Relaxed structures from a DFT study of an O vacancy near the interface of amorphous Al2O3 on β-Ga2O3(-201)

They can include metastable forms and reference structures, such as a clean host or a free molecule. Learned potentials proposed many of the starting structures, and made any amorphous part.

A periodic cell (Al48Ga60O161, charge +1, net moment 1 μB), relaxed in HSE06:
269
Lattice="10.5862 0 0 0.3246 10.5813 0 0 0 25.3893" pbc="T T T"
Al 0.464 9.945 0.02
Ga 5.964 8.701 0.103
Ga 3.65 6.681 0.203
Ga 9.866 2.262 0.328
Ga 7.837 0.147 0.414
Ga 1.673 4.242 0.447
O 5.426 6.937 0.788
O 3.362 4.878 0.89
O 7.598 9.091 1.034
O 0.957 2.68 1.089
O 0.376 5.506 1.074
O 8.398 6.113 1.096
O 4.765 9.95 1.104
O 9.589 0.478 1.176
O 3.862 1.87 1.204
O 6.104 4.099 1.236
O 6.643 1.472 1.266
O 8.716 3.399 1.345
O 2.592 7.702 1.286
O 10.474 8.504 1.325
O 1.838 10.435 1.323
Ga 6.63 5.929 1.803
Ga 4.291 3.591 1.921
Ga 2.023 1.587 2.242
Ga 8.701 8.089 2.21
Ga 3.199 9.279 2.165
Ga 1.025 7.21 2.261
Ga 5.057 0.755 2.421
Ga 7.245 2.906 2.518
Ga 9.383 4.943 2.465
Ga 10.832 10.12 2.63
O 2.755 3.221 3.112
O 7.095 7.348 3.082
O 9.857 6.722 3.246
O 3.305 0.398 3.293
O 5.457 2.572 3.322
O 7.627 4.664 3.34
O 2.05 6.041 3.427
O 4.271 8.183 3.408
O 1.468 8.843 3.417
O 0.603 1.084 3.49
O 10.515 3.915 3.538
O 9.244 9.476 3.459
O 6.454 10.237 3.5
O 8.316 1.772 3.594
Ga 3.74 6.521 4.035
Ga 5.975 8.507 4.012
Ga 1.659 4.358 4.064
Ga 7.774 0.116 4.177
Ga 9.995 2.27 4.173
Ga 9.746 6.884 5.141
Ga 3.184 0.522 5.167
Ga 5.357 2.656 5.212
Ga 7.55 4.777 5.217
Ga 1.365 8.965 5.268
O 4.895 0.957 5.688
O 7.068 3.08 5.717
O 9.262 5.199 5.695
O 0.843 7.28 5.728
O 3.061 9.43 5.738
O 4.211 3.862 5.937
O 1.486 4.486 5.922
O 6.385 5.966 5.935
O 3.629 6.635 5.925
O 8.596 8.059 5.943
O 5.858 8.703 5.886
O 7.676 0.266 6.003
O 2.053 1.721 5.964
O 9.861 2.396 6.004
O 10.779 10.176 5.991
Ga 0.493 1.143 7.003
Ga 8.092 2.038 7.027
Ga 2.663 3.263 6.983
Ga 10.277 4.149 6.993
Ga 4.836 5.395 6.971
Ga 1.88 6.249 6.984
Ga 7.038 7.498 6.964
Ga 4.077 8.365 6.971
Ga 9.22 9.595 7
Ga 6.245 10.491 6.98
O 9.302 0.79 8.011
O 6.522 1.465 7.985
O 0.905 2.912 7.997
O 8.707 3.593 7.992
O 3.087 5.028 7.997
O 0.323 5.675 7.986
O 5.27 7.137 7.985
O 2.5 7.802 7.967
O 7.446 9.239 7.991
O 4.698 9.912 7.961
O 1.537 0.069 8.215
O 3.719 2.194 8.196
O 5.887 4.322 8.204
O 8.078 6.425 8.202
O 10.261 8.526 8.217
Ga 3.228 0.519 8.773
Ga 5.389 2.656 8.802
Ga 7.563 4.773 8.815
Ga 9.761 6.858 8.804
Ga 1.362 8.978 8.793
Ga 9.196 0.91 9.876
Ga 0.79 3.042 9.868
Ga 2.981 5.149 9.877
Ga 5.175 7.252 9.862
Ga 7.35 9.363 9.866
O 0.312 1.353 10.401
O 2.495 3.462 10.399
O 4.679 5.58 10.426
O 6.87 7.68 10.416
O 9.043 9.804 10.409
O 3.124 0.636 10.627
O 8.038 2.113 10.636
O 10.217 4.238 10.634
O 4.008 8.438 10.626
O 1.255 9.092 10.644
O 6.188 10.571 10.614
O 5.295 2.77 10.658
O 7.474 4.893 10.675
O 1.829 6.338 10.673
O 9.669 6.989 10.663
Ga 1.352 0.282 11.64
Ga 4.642 9.984 11.631
Ga 6.481 1.528 11.652
Ga 3.532 2.412 11.674
Ga 8.667 3.658 11.662
Ga 5.698 4.532 11.721
Ga 0.258 5.765 11.692
Ga 7.89 6.633 11.722
Ga 2.456 7.873 11.672
Ga 10.083 8.738 11.678
O 1.98 1.815 12.633
O 10.698 10.297 12.625
O 4.732 1.176 12.718
O 6.929 3.302 12.74
O 4.121 3.966 12.658
O 6.318 6.076 12.699
O 8.52 8.183 12.659
O 2.876 9.614 12.671
O 7.52 0.45 12.84
O 9.713 2.582 12.835
O 9.119 5.419 12.776
O 0.682 7.54 12.79
O 5.682 8.914 12.836
O 1.298 4.679 12.856
O 3.464 6.846 12.955
Ga 9.214 0.907 13.357
Ga 0.819 3.004 13.397
Ga 7.363 9.358 13.42
Ga 2.963 5.153 13.464
Ga 5.159 7.277 13.473
Al 2.8 9.732 14.442
Al 4.675 1.21 14.525
Al 6.892 3.38 14.54
Al 9.148 5.492 14.603
Al 0.567 7.643 14.607
O 4.456 10.153 14.946
O 6.303 1.759 15.004
O 8.551 3.872 15.08
O 0.197 5.976 15.12
O 1.303 0.241 15.152
O 9.091 0.982 15.192
O 0.741 2.902 15.221
O 5.673 4.529 15.216
O 2.17 8.237 15.162
O 2.882 5.038 15.27
O 8.025 6.675 15.321
O 5.35 7.375 15.315
O 7.271 9.493 15.26
O 3.534 2.307 15.366
O 9.993 8.756 15.405
Al 6.445 6.069 15.92
Al 1.863 1.708 16.01
Al 7.316 0.672 16.116
Al 4.069 3.896 16.109
Al 9.652 2.727 16.214
Al 5.574 9.055 16.17
Al 10.506 10.355 16.177
Al 8.467 8.296 16.428
Al 1.374 5.161 16.453
Al 2.349 8.316 16.965
O 5.654 0.126 17.069
O 0.117 1.37 17.128
O 7.981 2.25 17.076
O 10.499 4.17 17.186
O 8.727 10.204 17.24
O 6.76 8.078 17.34
O 3.959 9.049 17.265
O 2.671 4.192 17.443
O 6.935 5.247 17.393
O 1.514 6.79 17.35
O 1.046 9.455 17.459
O 2.614 1.033 17.551
O 5.105 3.518 17.676
O 9.316 7.193 17.709
Al 4.103 0.141 17.919
Al 6.983 3.404 18.085
Al 1.089 0.423 18.281
Al 8.211 5.946 18.355
Al 3.828 4.119 18.735
Al 0.334 7.417 18.683
Al 7.795 0.542 18.813
Al 10.224 4.106 18.913
O 8.473 4.26 18.978
Al 6.639 8.27 19.108
O 6.633 1.923 19.182
O 10.714 5.743 19.559
O 2.122 7.908 19.634
O 4.378 0.445 19.676
O 4.187 5.558 19.688
O 7.485 6.801 19.72
O 4.939 8.336 19.724
O 7.553 9.631 19.708
O 9.139 0.678 19.899
O 0.462 2.877 19.87
O 10.317 8.578 19.925
O 1.168 0.181 19.955
O 3.501 2.946 20.018
Al 3.622 7.175 20.125
Al 5.227 2.069 20.295
Al 1.943 3.063 20.818
Al 1.245 9.109 20.831
Al 9.068 9.597 20.85
Al 4.42 9.708 20.791
Al 10.527 1.273 20.894
O 5.826 3.718 21.008
Al 0.336 5.812 21.302
Al 5.038 5.297 21.355
Al 7.995 6.484 21.385
O 1.671 4.649 21.684
O 9.249 5.228 21.845
O 4.1 6.863 21.817
O 2.921 9.426 21.765
O 8.655 8.017 21.917
O 10.611 10.234 21.919
O 5.42 1.483 22.003
O 1.573 1.831 21.963
O 0.923 7.303 22.008
O 6.42 6.239 22.084
O 5.534 9.322 22.101
O 9.491 2.194 22.242
O 8.156 10.511 22.336
Al 6.173 0.063 22.741
Al 5.627 3.146 22.785
O 4.306 4.419 22.801
Al 5.493 7.641 22.818
Al 8.904 3.726 22.889
Al 9.278 0.625 23.2
Al 2.657 4.753 23.172
O 7.218 3.707 23.532
Al 3.112 9.41 23.545
Al 1.741 1.721 23.678
Al 0.99 7.373 23.729
Al 8.632 8.3 23.653
O 6.923 7.964 24
O 3.064 0.531 24.095
O 2.085 3.405 24.177
O 2.202 6.122 24.239
O 9.879 7.042 24.233
O 4.275 8.159 24.203
O 1.54 8.949 24.27
O 0.245 1.025 24.364
O 5.298 2.438 24.448
O 9.783 4.118 24.403
O 9.427 9.719 24.41
O 6.209 10.502 24.503
O 8.263 1.647 24.672
Al 4.504 0.964 25.116
Al 6.874 2.854 25.162
Al 9.611 5.643 25.256

A periodic cell (Al48Ga60O161), relaxed in HSE06:
269
Lattice="10.5862 0 0 0.3246 10.5813 0 0 0 25.3893" pbc="T T T"
Al 0.458 9.945 0.031
Ga 5.958 8.709 0.11
Ga 3.65 6.68 0.206
Ga 9.86 2.263 0.342
Ga 7.825 0.16 0.417
Ga 1.667 4.242 0.449
O 3.356 4.877 0.844
O 5.429 6.948 0.767
O 7.597 9.095 1.024
O 0.962 2.675 1.078
O 0.368 5.508 1.066
O 8.37 6.122 1.129
O 4.757 9.972 1.098
O 9.583 0.479 1.173
O 3.876 1.92 1.239
O 6.144 4.072 1.208
O 6.642 1.47 1.263
O 2.583 7.716 1.259
O 10.476 8.502 1.323
O 1.839 10.436 1.324
O 8.756 3.4 1.38
Ga 6.544 5.924 1.905
Ga 4.296 3.72 2.054
Ga 2.043 1.597 2.238
Ga 8.694 8.073 2.2
Ga 3.208 9.264 2.187
Ga 1.047 7.204 2.276
Ga 5.049 0.79 2.423
Ga 7.252 2.911 2.505
Ga 9.377 4.953 2.47
Ga 10.834 10.123 2.631
O 2.73 3.217 3.14
O 7.104 7.374 3.106
O 3.307 0.397 3.301
O 5.479 2.564 3.342
O 9.866 6.723 3.254
O 7.633 4.659 3.354
O 2.08 6.048 3.409
O 4.262 8.15 3.392
O 1.47 8.849 3.409
O 0.604 1.089 3.484
O 9.242 9.476 3.451
O 6.442 10.251 3.499
O 8.315 1.773 3.599
O 10.511 3.931 3.554
Ga 3.961 6.286 3.799
Ga 5.942 8.519 4
Ga 1.653 4.396 4.061
Ga 7.769 0.112 4.166
Ga 9.999 2.276 4.163
Ga 9.756 6.875 5.138
Ga 3.197 0.516 5.167
Ga 5.381 2.64 5.218
Ga 7.568 4.763 5.22
Ga 1.396 8.938 5.253
O 4.905 0.946 5.703
O 7.086 3.071 5.738
O 9.275 5.194 5.713
O 0.849 7.27 5.732
O 3.074 9.428 5.743
O 1.497 4.474 5.927
O 3.673 6.591 5.883
O 5.873 8.697 5.885
O 7.69 0.254 6.001
O 2.068 1.704 5.979
O 9.875 2.384 6.004
O 4.231 3.822 5.964
O 6.425 5.951 5.958
O 8.615 8.048 5.955
O 10.806 10.152 5.994
Ga 4.841 5.392 6.935
Ga 1.932 6.229 6.931
Ga 4.101 8.316 6.913
Ga 0.509 1.125 6.992
Ga 8.109 2.025 7.026
Ga 2.678 3.247 6.986
Ga 10.299 4.144 6.994
Ga 7.056 7.486 6.964
Ga 9.241 9.581 6.989
Ga 6.255 10.471 6.979
O 9.316 0.777 8.01
O 6.538 1.45 7.993
O 0.917 2.898 8
O 8.726 3.58 8.003
O 3.1 5.005 7.998
O 0.357 5.665 7.986
O 5.296 7.127 7.984
O 2.526 7.779 7.954
O 7.462 9.229 7.993
O 4.711 9.88 7.958
O 1.545 0.059 8.228
O 3.725 2.177 8.214
O 5.892 4.32 8.209
O 8.097 6.421 8.218
O 10.273 8.521 8.229
Ga 3.247 0.49 8.762
Ga 5.4 2.65 8.79
Ga 7.572 4.765 8.803
Ga 9.791 6.842 8.792
Ga 1.388 8.953 8.774
Ga 5.181 7.246 9.845
Ga 9.207 0.9 9.868
Ga 0.8 3.034 9.861
Ga 2.987 5.143 9.862
Ga 7.359 9.352 9.858
O 0.315 1.349 10.411
O 2.498 3.461 10.41
O 4.679 5.58 10.434
O 6.871 7.677 10.425
O 9.047 9.8 10.418
O 3.134 0.624 10.626
O 8.05 2.099 10.641
O 10.228 4.226 10.64
O 4.019 8.426 10.631
O 1.267 9.079 10.637
O 6.199 10.559 10.619
O 5.305 2.763 10.656
O 7.481 4.884 10.673
O 1.84 6.326 10.679
O 9.68 6.979 10.662
Ga 1.362 0.271 11.629
Ga 6.489 1.52 11.646
Ga 4.65 9.975 11.626
Ga 3.54 2.403 11.665
Ga 8.674 3.649 11.657
Ga 5.705 4.525 11.711
Ga 0.266 5.756 11.688
Ga 7.898 6.625 11.713
Ga 2.465 7.864 11.666
Ga 10.094 8.728 11.668
O 1.989 1.805 12.634
O 10.708 10.286 12.624
O 4.738 1.17 12.718
O 6.935 3.296 12.739
O 4.131 3.955 12.662
O 6.327 6.066 12.702
O 8.529 8.174 12.661
O 2.881 9.605 12.672
O 7.524 0.445 12.846
O 9.716 2.577 12.841
O 9.125 5.413 12.777
O 0.688 7.534 12.791
O 5.686 8.911 12.843
O 1.301 4.674 12.864
O 3.468 6.841 12.961
Ga 9.223 0.898 13.351
Ga 0.826 2.994 13.392
Ga 7.371 9.35 13.416
Ga 2.97 5.145 13.459
Ga 5.167 7.269 13.467
Al 2.799 9.729 14.439
Al 4.675 1.208 14.521
Al 6.893 3.377 14.535
Al 9.149 5.49 14.599
Al 0.566 7.642 14.603
O 4.454 10.152 14.946
O 6.302 1.758 15.005
O 8.55 3.872 15.082
O 0.196 5.976 15.122
O 1.302 0.238 15.151
O 9.091 0.979 15.189
O 0.742 2.899 15.219
O 5.675 4.524 15.216
O 2.167 8.237 15.163
O 2.884 5.036 15.268
O 8.025 6.672 15.322
O 5.352 7.371 15.313
O 7.272 9.489 15.259
O 3.534 2.304 15.367
O 9.992 8.755 15.406
Al 6.445 6.066 15.917
Al 1.862 1.706 16.009
Al 7.316 0.67 16.113
Al 4.067 3.895 16.109
Al 9.652 2.727 16.212
Al 5.573 9.053 16.167
Al 10.504 10.354 16.176
Al 8.464 8.296 16.429
Al 1.373 5.162 16.451
Al 2.343 8.316 16.965
O 5.65 0.124 17.065
O 0.114 1.37 17.125
O 7.98 2.251 17.074
O 10.498 4.17 17.185
O 8.726 10.204 17.238
O 6.758 8.082 17.341
O 3.954 9.047 17.26
O 2.667 4.191 17.44
O 6.93 5.251 17.396
O 1.51 6.79 17.351
O 2.608 1.03 17.549
O 1.041 9.457 17.459
O 5.1 3.522 17.676
O 9.312 7.196 17.71
Al 4.099 0.138 17.916
Al 6.98 3.407 18.084
Al 1.082 0.426 18.285
Al 8.205 5.952 18.36
Al 3.822 4.124 18.735
Al 0.33 7.424 18.689
Al 7.792 0.546 18.813
Al 10.22 4.111 18.913
O 8.469 4.263 18.973
Al 6.632 8.277 19.111
O 6.626 1.925 19.174
O 10.703 5.75 19.559
O 2.11 7.912 19.631
O 4.369 0.449 19.668
O 4.177 5.567 19.678
O 7.479 6.809 19.722
O 4.928 8.347 19.715
O 7.548 9.638 19.704
O 9.136 0.689 19.894
O 0.457 2.881 19.864
O 10.306 8.588 19.923
O 1.161 0.183 19.956
O 3.487 2.948 20.011
Al 3.613 7.184 20.121
Al 5.218 2.074 20.288
Al 1.933 3.071 20.821
Al 1.232 9.112 20.841
Al 4.412 9.718 20.793
Al 10.519 1.28 20.901
Al 9.059 9.609 20.859
O 5.81 3.725 20.991
Al 0.32 5.821 21.306
Al 5.027 5.305 21.352
Al 7.984 6.498 21.393
O 1.659 4.66 21.675
O 9.233 5.237 21.839
O 4.093 6.872 21.806
O 2.913 9.434 21.766
O 8.645 8.032 21.92
O 10.598 10.243 21.917
O 5.405 1.485 21.988
O 1.561 1.834 21.961
O 0.902 7.318 22.005
O 6.407 6.248 22.081
O 5.537 9.33 22.086
O 9.482 2.207 22.239
O 8.144 10.535 22.329
Al 6.16 0.074 22.748
Al 5.605 3.145 22.778
O 4.285 4.419 22.781
Al 5.481 7.656 22.821
Al 8.883 3.734 22.898
Al 9.264 0.641 23.211
Al 2.64 4.763 23.173
O 7.191 3.708 23.515
Al 3.099 9.422 23.554
Al 1.726 1.729 23.682
Al 0.972 7.38 23.733
Al 8.621 8.308 23.663
O 6.912 7.981 23.989
O 3.049 0.544 24.102
O 2.055 3.416 24.162
O 2.191 6.14 24.217
O 9.859 7.048 24.236
O 4.265 8.174 24.186
O 1.521 8.961 24.258
O 0.23 1.032 24.36
O 5.272 2.434 24.429
O 9.749 4.142 24.403
O 9.416 9.73 24.404
O 6.193 10.513 24.502
O 8.252 1.668 24.676
Al 4.485 0.979 25.146
Al 6.829 2.876 25.165
Al 9.58 5.656 25.279

A periodic cell (Al48Ga60O161), relaxed in HSE06:
269
Lattice="10.5862 0 0 0.3246 10.5813 0 0 0 25.3893" pbc="T T T"
Al 0.439 9.928 0.016
Ga 5.923 8.663 0.113
Ga 3.594 6.68 0.187
Ga 9.804 2.233 0.304
Ga 7.769 0.123 0.4
Ga 1.609 4.228 0.43
O 3.285 4.878 0.847
O 5.331 6.964 0.817
O 7.551 9.067 1.024
O 0.859 2.687 1.086
O 8.385 3.324 1.064
O 0.442 5.562 1.056
O 4.741 9.965 1.099
O 9.532 0.473 1.151
O 3.793 1.886 1.187
O 8.499 6.174 1.171
O 6.557 1.42 1.256
O 2.566 7.731 1.267
O 10.458 8.51 1.316
O 1.801 10.444 1.316
O 5.918 4.187 1.472
Ga 4.182 3.602 1.922
Ga 1.96 1.581 2.223
Ga 1.026 7.206 2.244
Ga 8.626 8.002 2.153
Ga 3.177 9.291 2.164
Ga 5.929 5.973 2.333
Ga 5.018 0.757 2.421
Ga 7.114 2.94 2.493
Ga 9.227 5.112 2.561
Ga 10.766 10.101 2.619
O 2.668 3.236 3.091
O 7.03 7.362 3.156
O 3.254 0.423 3.291
O 9.859 6.771 3.314
O 5.401 2.483 3.372
O 10.424 3.959 3.447
O 7.627 4.6 3.427
O 2.075 6.073 3.434
O 1.432 8.86 3.407
O 9.176 9.462 3.425
O 0.529 1.097 3.466
O 8.261 1.802 3.543
O 4.21 8.264 3.453
O 6.41 10.264 3.532
Ga 3.88 6.438 3.905
Ga 1.58 4.411 4.011
Ga 5.922 8.559 4.042
Ga 7.751 0.134 4.144
Ga 9.931 2.308 4.125
Ga 3.171 0.507 5.155
Ga 5.35 2.609 5.226
Ga 9.739 6.898 5.182
Ga 1.37 8.951 5.243
Ga 7.562 4.733 5.279
O 4.863 0.929 5.742
O 9.271 5.2 5.723
O 7.048 3.047 5.765
O 0.838 7.285 5.754
O 3.041 9.435 5.769
O 4.214 3.833 5.942
O 1.464 4.473 5.889
O 3.657 6.603 5.878
O 5.844 8.699 5.922
O 7.671 0.26 5.992
O 2.045 1.707 5.959
O 9.849 2.395 5.975
O 6.411 5.94 5.979
O 8.585 8.056 5.978
O 10.777 10.157 5.988
Ga 4.829 5.383 6.946
Ga 1.903 6.233 6.94
Ga 4.078 8.338 6.947
Ga 0.488 1.129 6.968
Ga 8.087 2.012 7.028
Ga 2.659 3.249 6.954
Ga 10.285 4.138 6.989
Ga 7.033 7.485 6.984
Ga 9.217 9.591 6.991
Ga 6.234 10.468 6.996
O 9.303 0.783 8.005
O 6.522 1.438 8.011
O 0.901 2.9 7.984
O 8.707 3.578 7.994
O 3.081 5.01 7.98
O 0.342 5.662 7.987
O 5.27 7.12 7.991
O 2.512 7.775 7.966
O 7.446 9.234 8.004
O 4.692 9.88 7.992
O 1.522 0.066 8.218
O 3.704 2.187 8.201
O 5.877 4.313 8.214
O 8.082 6.416 8.224
O 10.257 8.522 8.226
Ga 3.221 0.504 8.76
Ga 5.381 2.643 8.793
Ga 7.559 4.758 8.809
Ga 9.777 6.843 8.795
Ga 1.37 8.96 8.772
Ga 9.197 0.903 9.867
Ga 0.79 3.036 9.85
Ga 2.976 5.144 9.853
Ga 5.171 7.245 9.856
Ga 7.349 9.356 9.868
O 0.308 1.352 10.402
O 2.489 3.461 10.398
O 4.668 5.576 10.429
O 6.864 7.676 10.424
O 9.041 9.802 10.415
O 3.123 0.629 10.623
O 8.041 2.102 10.639
O 10.218 4.228 10.632
O 4.011 8.427 10.635
O 1.259 9.083 10.634
O 6.191 10.561 10.627
O 5.293 2.762 10.656
O 7.471 4.883 10.675
O 1.832 6.328 10.673
O 9.673 6.981 10.662
Ga 1.355 0.274 11.627
Ga 6.481 1.522 11.649
Ga 4.641 9.977 11.628
Ga 3.531 2.405 11.663
Ga 8.667 3.649 11.657
Ga 5.696 4.524 11.712
Ga 0.26 5.756 11.684
Ga 7.891 6.626 11.715
Ga 2.456 7.865 11.666
Ga 10.088 8.73 11.668
O 1.981 1.808 12.628
O 10.703 10.289 12.62
O 4.732 1.171 12.718
O 6.929 3.296 12.739
O 4.122 3.956 12.658
O 6.318 6.067 12.697
O 8.523 8.176 12.656
O 2.877 9.609 12.669
O 7.52 0.446 12.844
O 9.712 2.578 12.835
O 9.12 5.413 12.773
O 0.687 7.536 12.787
O 5.682 8.909 12.841
O 1.296 4.674 12.857
O 3.463 6.84 12.958
Ga 9.218 0.9 13.35
Ga 0.821 2.995 13.39
Ga 7.365 9.351 13.415
Ga 2.964 5.145 13.457
Ga 5.161 7.269 13.47
Al 2.803 9.73 14.438
Al 4.677 1.208 14.522
Al 6.895 3.378 14.537
Al 9.152 5.489 14.597
Al 0.573 7.641 14.603
O 4.459 10.151 14.943
O 6.306 1.758 15.003
O 1.307 0.239 15.147
O 8.554 3.87 15.078
O 0.2 5.973 15.116
O 9.096 0.979 15.186
O 0.745 2.897 15.215
O 5.678 4.528 15.214
O 2.175 8.237 15.16
O 2.885 5.032 15.264
O 8.028 6.672 15.316
O 5.353 7.371 15.313
O 7.275 9.49 15.256
O 3.537 2.304 15.366
O 9.998 8.754 15.399
Al 6.45 6.069 15.92
Al 1.866 1.704 16.01
Al 7.319 0.669 16.113
Al 4.074 3.894 16.107
Al 9.658 2.724 16.21
Al 5.576 9.054 16.168
Al 10.509 10.353 16.174
Al 1.381 5.159 16.448
Al 8.472 8.294 16.424
Al 2.354 8.317 16.965
O 5.657 0.124 17.064
O 0.123 1.369 17.122
O 7.988 2.247 17.072
O 10.509 4.166 17.18
O 8.736 10.201 17.23
O 1.52 6.788 17.339
O 6.766 8.075 17.334
O 3.964 9.05 17.259
O 2.682 4.191 17.44
O 6.944 5.244 17.391
O 2.617 1.028 17.549
O 1.049 9.455 17.452
O 5.114 3.514 17.67
O 9.325 7.189 17.7
Al 4.11 0.142 17.924
Al 6.991 3.401 18.086
Al 1.089 0.422 18.284
Al 8.223 5.942 18.352
Al 3.839 4.116 18.733
Al 0.343 7.417 18.678
Al 7.811 0.544 18.812
Al 10.24 4.103 18.911
O 8.488 4.257 18.97
Al 6.65 8.269 19.106
O 6.643 1.922 19.182
O 10.734 5.742 19.546
O 2.134 7.906 19.616
O 4.391 0.449 19.677
O 4.199 5.558 19.675
O 7.498 6.8 19.713
O 4.946 8.341 19.707
O 7.569 9.629 19.69
O 9.165 0.682 19.879
O 0.485 2.876 19.859
O 10.324 8.576 19.912
O 1.185 0.171 19.952
O 3.514 2.946 20.017
Al 3.635 7.175 20.114
Al 5.243 2.076 20.31
Al 1.957 3.063 20.822
Al 1.252 9.097 20.836
Al 9.076 9.594 20.85
Al 4.43 9.709 20.79
Al 10.545 1.267 20.899
O 5.842 3.723 21.002
Al 0.36 5.824 21.29
Al 5.047 5.295 21.353
Al 8.006 6.481 21.383
O 1.689 4.654 21.678
O 9.279 5.235 21.823
O 4.115 6.863 21.799
O 2.934 9.429 21.762
O 8.657 8.015 21.914
O 10.619 10.228 21.906
O 5.433 1.496 22.018
O 1.589 1.824 21.958
O 0.933 7.328 21.979
O 6.429 6.238 22.072
O 5.564 9.323 22.075
O 9.525 2.197 22.233
O 8.162 10.52 22.288
Al 6.189 0.064 22.739
Al 5.67 3.159 22.805
O 4.32 4.411 22.796
Al 5.501 7.648 22.814
Al 8.964 3.741 22.883
Al 9.271 0.61 23.195
Al 2.671 4.746 23.178
O 7.282 3.712 23.497
Al 3.123 9.435 23.551
Al 1.744 1.712 23.681
Al 0.993 7.389 23.707
Al 8.629 8.265 23.661
O 6.916 7.951 23.997
O 3.095 0.557 24.089
O 2.073 3.4 24.167
O 2.221 6.153 24.182
O 9.889 7.025 24.206
O 4.282 8.184 24.174
O 1.544 8.962 24.255
O 0.243 1.011 24.354
O 9.822 4.143 24.412
O 9.427 9.684 24.384
O 5.388 2.481 24.484
O 6.213 10.496 24.491
O 8.252 1.551 24.578
Al 4.55 1.004 25.135
Al 7.03 2.853 25.142
Al 9.637 5.669 25.303
